Relaxed structures from a DFT study of these cases:
- Zn in place of one Nb atom in the top plane of the Nb(110) surface
- Zn in place of one Nb atom 2.2 Å below the Nb(110) surface
- Zn in place of one Nb atom 4.6 Å below the Nb(110) surface

They can include metastable forms, forms that only their symmetry keeps from distorting, and reference structures, such as a clean host or a free molecule. Many lattices were held, and may come from another functional. Learned potentials proposed many of the starting structures, and made any amorphous part.

A slab (47 Nb and 1 Zn atoms), relaxed in rev-vdW-DF2 with the first 16 atoms held:
48
Lattice="8.0564 0 0 -2.6855 7.5957 0 0 0 25.1" pbc="T T F"
Nb 4.028 0 5.5
Nb 6.714 0.949 5.5
Nb 1.343 1.899 5.5
Nb 4.028 2.848 5.5
Nb -1.343 3.798 5.5
Nb 1.343 4.747 5.5
Nb 4.028 5.697 5.5
Nb -1.343 6.646 5.5
Nb 0 0 7.826
Nb 2.686 0.949 7.826
Nb 5.371 1.899 7.826
Nb 0 2.848 7.826
Nb 2.686 3.798 7.826
Nb 5.371 4.747 7.826
Nb 0 5.697 7.826
Nb 2.686 6.646 7.826
Nb 4.029 0 10.144
Nb 4.032 2.845 10.147
Nb -1.343 3.797 10.144
Nb 1.339 4.749 10.147
Nb 6.716 0.948 10.154
Nb 1.34 1.895 10.154
Nb 4.031 5.7 10.154
Nb -1.344 6.647 10.154
Nb 5.363 1.904 12.445
Nb 2.687 3.796 12.443
Nb 0.01 5.689 12.445
Nb 2.675 0.941 12.479
Nb -0.001 2.834 12.479
Nb 5.374 4.759 12.479
Nb 2.698 6.651 12.479
Nb -2.685 7.594 12.521
Nb 6.698 0.96 14.807
Nb 1.353 1.907 14.828
Nb 4.038 2.84 14.788
Nb -1.34 3.795 14.78
Nb 1.338 4.75 14.789
Nb 4.023 5.683 14.828
Nb -1.321 6.63 14.807
Nb 1.345 7.593 14.78
Nb 2.771 0.995 17.003
Nb 5.428 1.857 17.028
Nb 0.023 2.939 17.003
Nb 5.356 4.65 17.002
Nb -0.05 5.731 17.029
Nb 2.606 6.594 17.003
Nb 2.689 3.794 17.077
Zn -2.683 7.593 17.055

A slab (47 Nb and 1 Zn atoms), relaxed in rev-vdW-DF2 with the first 16 atoms held:
48
Lattice="8.0564 0 0 -2.6855 7.5957 0 0 0 25.1" pbc="T T F"
Nb 4.028 0 5.5
Nb 6.714 0.949 5.5
Nb 1.343 1.899 5.5
Nb 4.028 2.848 5.5
Nb -1.343 3.798 5.5
Nb 1.343 4.747 5.5
Nb 4.028 5.697 5.5
Nb -1.343 6.646 5.5
Nb 0 0 7.826
Nb 2.686 0.949 7.826
Nb 5.371 1.899 7.826
Nb 0 2.848 7.826
Nb 2.686 3.798 7.826
Nb 5.371 4.747 7.826
Nb 0 5.697 7.826
Nb 2.686 6.646 7.826
Nb 4.013 0.011 10.132
Nb 1.343 1.899 10.135
Nb -1.327 3.787 10.132
Nb 4.028 5.697 10.149
Nb 6.706 0.939 10.164
Nb 4.035 2.86 10.164
Nb 1.351 4.758 10.164
Nb -1.351 6.636 10.164
Nb 5.374 4.745 12.441
Nb 2.682 6.649 12.441
Nb 2.684 0.951 12.479
Nb 5.371 1.899 12.465
Nb 0.002 2.847 12.479
Nb 2.7 3.818 12.486
Nb 0 5.697 12.465
Nb 5.357 7.576 12.486
Zn 4.028 5.697 14.75
Nb 6.696 0.94 14.796
Nb 1.343 1.899 14.795
Nb 4.046 2.857 14.796
Nb 6.677 3.824 14.779
Nb 1.345 4.767 14.796
Nb -1.346 6.626 14.796
Nb 1.379 7.57 14.779
Nb 2.694 0.943 16.955
Nb 5.371 1.899 17.047
Nb -0.01 2.855 16.955
Nb 2.726 3.856 17.004
Nb 5.37 4.748 17.037
Nb -0.001 5.695 17.047
Nb 2.687 6.646 17.037
Nb 5.33 7.539 17.004

A slab (47 Nb and 1 Zn atoms), relaxed in rev-vdW-DF2 with the first 16 atoms held:
48
Lattice="8.0564 0 0 -2.6855 7.5957 0 0 0 25.1" pbc="T T F"
Nb 4.028 0 5.5
Nb 6.714 0.949 5.5
Nb 1.343 1.899 5.5
Nb 4.028 2.848 5.5
Nb -1.343 3.798 5.5
Nb 1.343 4.747 5.5
Nb 4.028 5.697 5.5
Nb -1.343 6.646 5.5
Nb 0 0 7.826
Nb 2.686 0.949 7.826
Nb 5.371 1.899 7.826
Nb 0 2.848 7.826
Nb 2.686 3.798 7.826
Nb 5.371 4.747 7.826
Nb 0 5.697 7.826
Nb 2.686 6.646 7.826
Nb 6.708 0.953 10.129
Nb 1.343 1.899 10.144
Nb 4.034 2.844 10.129
Nb 4.028 5.697 10.144
Nb 4.035 0.01 10.154
Nb 6.707 3.788 10.154
Nb 1.351 4.742 10.171
Nb -1.351 6.652 10.171
Nb 8.017 0.028 12.453
Nb 2.677 0.956 12.452
Zn 5.371 1.898 12.483
Nb 0.01 2.841 12.451
Nb 2.726 3.769 12.454
Nb 5.362 4.753 12.452
Nb 0 5.696 12.457
Nb 2.695 6.64 12.451
Nb 4.039 0.012 14.758
Nb 6.718 0.946 14.802
Nb 1.344 1.898 14.77
Nb 4.027 2.849 14.802
Nb 6.705 3.782 14.758
Nb 1.344 4.746 14.756
Nb 4.03 5.695 14.771
Nb -1.341 6.644 14.756
Nb 2.694 0.95 16.992
Nb 5.373 1.897 17.011
Nb -0.005 2.844 16.992
Nb 2.653 3.821 17.024
Nb 5.373 4.738 16.992
Nb 0.002 5.695 17.029
Nb 2.687 6.651 16.992
Nb -2.648 7.57 17.024
